Relaxed structures from a DFT study of O on Se's site in free-standing monolayer WSSe (Janus 2H)

They can include metastable forms and reference structures, such as a clean host or a free molecule. Learned potentials proposed many of the starting structures, and made any amorphous part.

A slab (OS81Se80W81), relaxed in r2SCAN+rVV10:
243
Lattice="29.1016 0 0 -14.5508 25.2028 0 0 0 19" pbc="T T F"
Se 12.927 1.866 7.739
Se 16.174 1.866 7.739
Se 11.306 4.663 7.739
Se 14.551 4.664 7.732
Se 17.795 4.663 7.739
Se 9.689 7.461 7.739
Se 12.93 7.464 7.729
Se 16.172 7.464 7.729
Se 19.413 7.461 7.739
Se 8.075 10.26 7.739
Se 11.312 10.266 7.729
Se 14.551 10.268 7.726
Se 17.789 10.266 7.729
Se 21.027 10.261 7.739
Se -6.463 13.063 7.74
Se -3.23 13.056 7.748
Se 3.23 13.056 7.747
Se 6.463 13.063 7.739
Se 9.698 13.07 7.733
Se 12.933 13.073 7.729
Se 16.169 13.073 7.73
Se 19.404 13.07 7.733
Se -8.086 15.875 7.74
Se -4.852 15.868 7.741
Se -1.617 15.863 7.742
Se 1.617 15.863 7.742
Se 4.852 15.868 7.74
Se 8.086 15.875 7.739
Se 11.319 15.88 7.739
Se 14.551 15.882 7.739
Se 17.783 15.88 7.739
Se -6.476 18.678 7.748
Se -3.238 18.671 7.742
Se 0 18.669 7.74
Se 3.238 18.671 7.741
Se 6.476 18.678 7.747
Se -1.621 21.472 7.742
Se 1.621 21.472 7.741
Se -3.246 24.272 7.747
Se 0 24.271 7.74
Se 3.246 24.272 7.747
Se 6.42 1.867 7.787
Se 9.678 1.866 7.754
Se 19.424 1.867 7.754
Se 22.681 1.867 7.786
Se 4.815 4.647 7.793
Se 24.286 4.647 7.793
Se 8.061 4.659 7.758
Se 21.04 4.659 7.758
Se -3.211 7.427 7.787
Se 0 7.415 7.809
Se 3.21 7.427 7.787
Se 6.448 7.452 7.758
Se 22.653 7.452 7.758
Se -4.839 10.249 7.755
Se -1.611 10.239 7.77
Se 1.611 10.239 7.77
Se 4.838 10.249 7.754
Se 0 13.052 7.752
Se -9.711 18.688 7.755
Se 9.712 18.688 7.754
Se 12.938 18.692 7.758
Se 16.164 18.693 7.759
Se -11.341 21.509 7.787
Se -8.106 21.488 7.77
Se -4.864 21.477 7.751
Se 4.864 21.477 7.751
Se 8.106 21.488 7.77
Se 11.341 21.509 7.787
Se 14.551 21.509 7.793
Se -9.746 24.296 7.809
Se -6.495 24.279 7.77
Se 6.495 24.279 7.769
Se 9.746 24.296 7.809
Se 3.128 1.871 7.856
Se 25.974 1.871 7.856
Se -1.568 4.573 7.856
Se 1.568 4.573 7.856
Se -12.991 24.359 7.856
Se 12.991 24.359 7.856
O 0 1.867 8.548
W 12.931 0.001 9.438
W 16.17 0.001 9.438
W 11.311 2.8 9.439
W 14.551 2.8 9.432
W 17.791 2.8 9.439
W 9.694 5.598 9.441
W 12.932 5.599 9.429
W 16.17 5.599 9.429
W 19.408 5.598 9.441
W 8.078 8.396 9.441
W 11.314 8.399 9.428
W 14.551 8.4 9.424
W 17.787 8.399 9.428
W 21.024 8.397 9.441
W -6.463 11.196 9.44
W 6.463 11.196 9.44
W 9.698 11.2 9.429
W 12.933 11.202 9.424
W 16.168 11.202 9.424
W 19.403 11.2 9.43
W -8.084 14.002 9.433
W -4.85 13.999 9.439
W -1.616 13.997 9.443
W 1.617 13.997 9.443
W 4.85 13.999 9.438
W 8.084 14.002 9.433
W 11.317 14.004 9.429
W 14.551 14.005 9.428
W 17.784 14.004 9.43
W -9.704 16.808 9.44
W -6.469 16.804 9.439
W -3.235 16.801 9.437
W 0 16.8 9.437
W 3.235 16.801 9.437
W 6.469 16.804 9.438
W 9.703 16.808 9.44
W 12.935 16.809 9.441
W 16.167 16.809 9.442
W -4.854 19.605 9.443
W -1.618 19.603 9.437
W 1.618 19.603 9.437
W 4.854 19.605 9.443
W -3.238 22.404 9.443
W 0 22.404 9.437
W 3.238 22.404 9.443
W 3.213 0.012 9.546
W 6.451 0.005 9.486
W 9.692 0.002 9.453
W 19.409 0.002 9.452
W 22.651 0.005 9.486
W 25.889 0.012 9.546
W 4.822 2.8 9.505
W 8.068 2.799 9.462
W 21.034 2.799 9.461
W 24.279 2.8 9.505
W -3.219 5.576 9.505
W 0 5.577 9.546
W 3.219 5.576 9.505
W 6.456 5.594 9.466
W 22.645 5.594 9.466
W -4.841 8.388 9.462
W -1.613 8.384 9.486
W 1.613 8.384 9.486
W 4.841 8.388 9.462
W -3.231 11.193 9.453
W 0 11.192 9.46
W 3.231 11.193 9.453
W -11.324 19.617 9.462
W -8.09 19.608 9.453
W 8.09 19.608 9.453
W 11.324 19.616 9.462
W 14.551 19.615 9.467
W -12.948 22.427 9.505
W -9.713 22.414 9.486
W -6.475 22.407 9.46
W 6.475 22.407 9.46
W 9.713 22.414 9.486
W 12.948 22.427 9.505
W 0 0.103 9.614
W -1.528 2.749 9.614
W 1.528 2.749 9.614
S 6.466 1.872 11.013
S 9.7 1.87 10.979
S 12.934 1.869 10.965
S 16.168 1.869 10.965
S 19.401 1.87 10.979
S 22.636 1.872 11.012
S 4.857 4.671 11.022
S 8.087 4.669 10.985
S 11.318 4.669 10.965
S 14.551 4.669 10.959
S 17.783 4.669 10.965
S 21.015 4.669 10.985
S 24.244 4.671 11.022
S -3.238 7.464 11.013
S 0 7.475 11.037
S 3.237 7.464 11.013
S 6.47 7.469 10.985
S 9.702 7.468 10.965
S 12.935 7.468 10.955
S 16.167 7.468 10.956
S 19.399 7.468 10.966
S 22.631 7.469 10.985
S -4.853 10.266 10.98
S -1.619 10.27 10.995
S 1.619 10.27 10.995
S 4.853 10.266 10.98
S 8.086 10.268 10.965
S 11.318 10.268 10.955
S 14.551 10.268 10.952
S 17.783 10.268 10.956
S 21.016 10.268 10.966
S -6.469 13.067 10.965
S -3.235 13.068 10.973
S 0 13.07 10.977
S 3.236 13.068 10.973
S 6.469 13.067 10.965
S 9.702 13.067 10.959
S 12.935 13.067 10.956
S 16.167 13.067 10.956
S 19.399 13.067 10.959
S -8.086 15.867 10.966
S -4.852 15.868 10.966
S -1.617 15.869 10.968
S 1.617 15.869 10.967
S 4.852 15.868 10.966
S 8.086 15.867 10.965
S 11.318 15.866 10.965
S 14.551 15.866 10.966
S 17.783 15.866 10.966
S -9.703 18.668 10.98
S -6.468 18.667 10.973
S -3.233 18.668 10.968
S 0 18.669 10.965
S 3.234 18.668 10.967
S 6.468 18.667 10.973
S 9.703 18.667 10.979
S 12.934 18.665 10.985
S 16.167 18.665 10.986
S -11.323 21.468 11.013
S -8.083 21.466 10.995
S -4.849 21.468 10.977
S -1.616 21.47 10.967
S 1.616 21.47 10.967
S 4.849 21.468 10.977
S 8.083 21.466 10.995
S 11.322 21.467 11.013
S 14.551 21.461 11.023
S -9.694 24.265 11.037
S -6.464 24.27 10.995
S -3.232 24.271 10.973
S 0 24.271 10.966
S 3.232 24.271 10.973
S 6.464 24.27 10.994
S 9.693 24.265 11.037
S 3.233 1.881 11.079
S 25.868 1.881 11.078
S -1.629 4.66 11.078
S 1.628 4.66 11.079
S -12.946 24.263 11.079
S 12.946 24.263 11.079
S 0 1.867 11.274
